Relaxed structures: CuZn(110) on TiC(001) (rock salt structure)

The metal film is strained to fit the substrate, and the learned potential PET-MAD placed it. DFT then relaxed the substrate's upper half and the film's two nearest planes, with the rest of the film rigid.

The interface (24 C, 20 Cu, 24 Ti and 20 Zn atoms), relaxed in r2SCAN+rVV10:
88
Lattice="3.0553 6.1106 0 -6.1106 6.1106 0 0 0 26.186" pbc="T T F"
C -1.527 1.527 5.5
C -4.583 4.582 5.5
C -1.527 4.582 5.5
C 1.528 4.582 5.5
C -4.583 7.637 5.5
C -1.527 7.637 5.5
Ti 0 0 5.599
Ti -3.055 3.055 5.599
Ti 0 3.055 5.599
Ti -3.055 6.11 5.599
Ti 0 6.11 5.599
Ti -3.055 9.166 5.599
C 0 0 7.687
Ti -1.528 1.528 7.687
C -3.055 3.055 7.687
C 0 3.055 7.687
Ti -4.583 4.583 7.687
Ti -1.528 4.583 7.687
Ti 1.528 4.583 7.687
C -3.055 6.111 7.687
C 0 6.111 7.687
Ti -4.583 7.638 7.687
Ti -1.528 7.638 7.687
C -3.055 9.166 7.687
Ti -3.045 3.053 9.821
Ti -0.001 3.054 9.826
C -4.583 4.584 9.825
Ti -3.049 6.108 9.803
Ti 0.001 6.113 9.825
Ti 3.045 6.112 9.821
C -4.582 7.639 9.836
C -1.529 7.639 9.836
Ti -3.061 9.169 9.801
C -1.528 1.528 9.873
C -1.522 4.583 9.856
C 1.522 4.585 9.856
Ti -4.582 4.584 11.87
Ti -1.526 4.588 11.937
Ti 1.527 4.578 11.936
Ti -4.569 7.621 11.885
Ti -1.543 7.657 11.885
C -6.096 6.123 12.017
Ti 1.527 7.638 11.999
C -0.015 9.155 12.012
C 0.028 3.056 12.079
C -3.066 6.097 12.051
C -0.029 6.114 12.083
C -3.044 9.181 12.06
Cu 0.691 2.771 14.044
Cu -3.225 5.374 14.008
Cu -2.874 9.939 14.015
Zn -5.612 6.316 14.097
Cu -0.696 6.425 14.053
Zn -0.488 8.99 14.085
Zn -3.067 7.656 14.317
Zn -1.251 4.043 14.615
Zn 1.253 5.15 14.612
Cu -1.527 1.541 14.702
Zn -4.572 4.591 16.1
Cu -1.812 8.289 16.344
Zn -2.152 5.814 16.372
Cu -4.274 6.997 16.37
Zn -3.941 9.48 16.37
Zn -0.213 2.206 16.529
Cu -2.506 3.286 16.536
Cu 2.524 5.88 16.533
Zn 0.229 6.964 16.533
Cu 0.009 4.58 16.623
Cu -1.602 1.693 18.599
Cu 0.842 2.916 18.599
Zn -1.297 4.138 18.599
Cu -3.435 5.36 18.599
Zn 1.148 5.36 18.599
Zn -5.574 6.582 18.599
Cu -0.991 6.582 18.599
Zn -3.13 7.804 18.599
Zn -0.685 9.026 18.599
Cu -2.824 10.248 18.599
Zn -0.38 2.305 20.654
Cu -2.519 3.527 20.654
Zn -4.657 4.749 20.654
Cu -0.074 4.749 20.654
Zn -2.213 5.971 20.654
Cu 2.37 5.971 20.654
Cu -4.352 7.193 20.654
Zn 0.231 7.193 20.654
Cu -1.908 8.415 20.654
Zn -4.046 9.637 20.654

The strained film alone (20 Cu and 20 Zn atoms), relaxed in r2SCAN+rVV10:
40
Lattice="3.0553 6.1106 0 -6.1106 6.1106 0 0 0 26.186" pbc="T T F"
Zn -1.223 4.002 14.141
Zn 1.214 5.224 14.139
Zn -5.507 6.448 14.131
Zn -3.056 7.679 14.12
Zn -0.623 8.899 14.134
Cu -1.534 1.561 14.411
Cu 0.917 2.777 14.389
Cu -3.362 5.237 14.422
Cu -0.928 6.456 14.416
Cu -2.765 10.114 14.383
Cu -2.464 3.416 16.382
Cu -0.015 4.637 16.389
Cu 2.426 5.857 16.385
Cu -4.297 7.075 16.375
Cu -1.85 8.298 16.394
Zn -0.325 2.193 16.501
Zn -4.61 4.632 16.495
Zn -2.156 5.856 16.501
Zn 0.291 7.084 16.502
Zn -3.99 9.525 16.501
Cu -1.602 1.693 18.599
Cu 0.842 2.916 18.599
Zn -1.297 4.138 18.599
Cu -3.435 5.36 18.599
Zn 1.148 5.36 18.599
Zn -5.574 6.582 18.599
Cu -0.991 6.582 18.599
Zn -3.13 7.804 18.599
Zn -0.685 9.026 18.599
Cu -2.824 10.248 18.599
Zn -0.38 2.305 20.654
Cu -2.519 3.527 20.654
Zn -4.657 4.749 20.654
Cu -0.074 4.749 20.654
Zn -2.213 5.971 20.654
Cu 2.37 5.971 20.654
Cu -4.352 7.193 20.654
Zn 0.231 7.193 20.654
Cu -1.908 8.415 20.654
Zn -4.046 9.637 20.654

The substrate's slab alone (24 C and 24 Ti atoms), relaxed in r2SCAN+rVV10:
48
Lattice="3.0553 6.1106 0 -6.1106 6.1106 0 0 0 26.186" pbc="T T F"
C -1.527 1.527 5.5
C -4.583 4.582 5.5
C -1.527 4.582 5.5
C 1.528 4.582 5.5
C -4.583 7.637 5.5
C -1.527 7.637 5.5
Ti 0 0 5.599
Ti -3.055 3.055 5.599
Ti 0 3.055 5.599
Ti -3.055 6.11 5.599
Ti 0 6.11 5.599
Ti -3.055 9.166 5.599
C 0 0 7.687
Ti -1.528 1.528 7.687
C -3.055 3.055 7.687
C 0 3.055 7.687
Ti -4.583 4.583 7.687
Ti -1.528 4.583 7.687
Ti 1.528 4.583 7.687
C -3.055 6.111 7.687
C 0 6.111 7.687
Ti -4.583 7.638 7.687
Ti -1.528 7.638 7.687
C -3.055 9.166 7.687
Ti 0 0 9.826
C -1.528 1.528 9.841
Ti -3.055 3.055 9.826
Ti 0 3.055 9.826
C -4.583 4.583 9.841
C -1.528 4.583 9.841
C 1.528 4.583 9.841
Ti -3.055 6.111 9.826
Ti 0 6.111 9.826
C -4.583 7.638 9.841
C -1.528 7.638 9.841
Ti -3.055 9.166 9.826
Ti -1.528 1.528 11.924
Ti -4.583 4.583 11.924
Ti -1.528 4.583 11.924
Ti 1.528 4.583 11.924
Ti -4.583 7.639 11.924
Ti -1.528 7.639 11.924
C 0 0.001 12.029
C -3.056 3.056 12.029
C 0 3.056 12.029
C -3.056 6.111 12.029
C 0 6.111 12.029
C -3.056 9.166 12.029

The strained film alone (20 Cu and 20 Zn atoms), relaxed in r2SCAN+rVV10:
40
Lattice="3.0553 6.1106 0 -6.1106 6.1106 0 0 0 26.186" pbc="T T F"
Zn 0.274 0.762 13.921
Zn -1.559 4.429 13.921
Zn 0.885 5.651 13.921
Zn -3.393 8.095 13.921
Zn -0.948 9.317 13.921
Cu -1.865 1.984 14.155
Cu 0.58 3.206 14.155
Cu -3.698 5.65 14.155
Cu -1.253 6.872 14.155
Cu -3.087 10.539 14.155
Cu -2.786 3.824 16.196
Cu -0.342 5.046 16.196
Cu 2.103 6.268 16.196
Cu -4.619 7.49 16.196
Cu -2.175 8.712 16.196
Zn -0.648 2.602 16.255
Zn 1.796 3.825 16.255
Zn -4.925 5.047 16.255
Zn -2.481 6.269 16.255
Zn -0.037 7.491 16.255
Zn 0.268 0.77 18.368
Cu -1.871 1.992 18.368
Cu 0.574 3.214 18.368
Zn -1.565 4.436 18.368
Cu -3.704 5.659 18.368
Zn 0.879 5.659 18.368
Cu -1.259 6.881 18.368
Zn -3.398 8.103 18.368
Zn -0.954 9.325 18.368
Cu -3.093 10.547 18.368
Zn -0.648 2.603 20.424
Cu -2.787 3.825 20.424
Zn 1.796 3.825 20.424
Zn -4.926 5.048 20.424
Cu -0.343 5.047 20.424
Zn -2.482 6.27 20.424
Cu 2.101 6.27 20.424
Cu -4.62 7.492 20.424
Zn -0.037 7.492 20.424
Cu -2.176 8.714 20.424
